Relaxed surfaces of NpPd2Si2 (I4/mmm)

Miller indices refer to the conventional cell with roughly a = 4.1 Å, c = 10.2 Å. A slab's termination, or an adsorbate's site, needn't be the most stable one. Unless it was free, the lattice is the bulk crystal's, which may come from another functional.

A (101) slab (2 Np, 4 Pd and 4 Si atoms, net moment 0.4 μB), relaxed in RPBE with the first 5 atoms held:
10
Lattice="4.1235 0 0 -2.0617 5.554 0 0 0 22.0398" pbc="T T F"
Np 0 1.38 6.583
Pd 0 4.649 7.449
Si 2.062 3.363 7.561
Si 2.062 1.228 8.764
Pd 2.062 5.481 9.288
Np 0 3.121 10.238
Pd 2.062 0.653 11.197
Si 2.062 4.968 11.728
Si 2.062 2.77 12.603
Pd 0 1.602 12.9

A (101) slab with H added as an adsorbate (1 H, 4 Np, 8 Pd and 8 Si atoms, net moment 8.3 μB), relaxed in RPBE with the first 10 atoms held:
21
Lattice="2.0617 5.554 0 -8.2469 0 0 0 0 22.0398" pbc="T T F"
Pd -4.123 1.609 6.625
Pd 0 1.609 6.625
Si -6.185 2.79 6.902
Si -2.062 2.79 6.902
Si -6.185 4.975 7.814
Si -2.062 4.975 7.814
Pd -6.185 0.684 8.325
Pd -2.062 0.684 8.325
Np -4.123 3.083 9.288
Np 0 3.083 9.288
Pd -6.175 5.464 10.253
Pd -2.072 5.454 10.26
Si -2.065 1.205 10.73
Si -6.184 1.199 10.817
Si -2.087 3.373 11.853
Pd 0.029 4.533 11.976
Si -6.163 3.271 12.102
Pd -4.153 4.602 12.064
Np -3.938 1.373 13.02
Np -0.201 1.382 13.035
H -2.073 1.203 14.277

A (101) slab with H added as an adsorbate (1 H, 4 Np, 8 Pd and 8 Si atoms, net moment 0.7 μB), relaxed in RPBE with the first 10 atoms held:
21
Lattice="2.0617 5.554 0 -8.2469 0 0 0 0 22.0398" pbc="T T F"
Np -4.123 1.38 6.583
Np 0 1.38 6.583
Pd -4.123 4.649 7.449
Pd 0 4.649 7.449
Si -6.185 3.363 7.561
Si -2.062 3.363 7.561
Si -6.185 1.228 8.764
Si -2.062 1.228 8.764
Pd -6.185 5.481 9.288
Pd -2.062 5.481 9.288
Np -4.142 3.14 10.229
Np -0.011 3.119 10.196
Pd -6.178 0.679 11.22
Pd -2.018 0.656 11.216
Si -6.165 5.008 11.743
Si -2.042 4.963 11.715
Si -2.071 2.772 12.558
Si -6.111 2.79 12.652
Pd -4.089 1.579 12.887
Pd -0.002 1.634 12.966
H -7.179 2.859 13.876
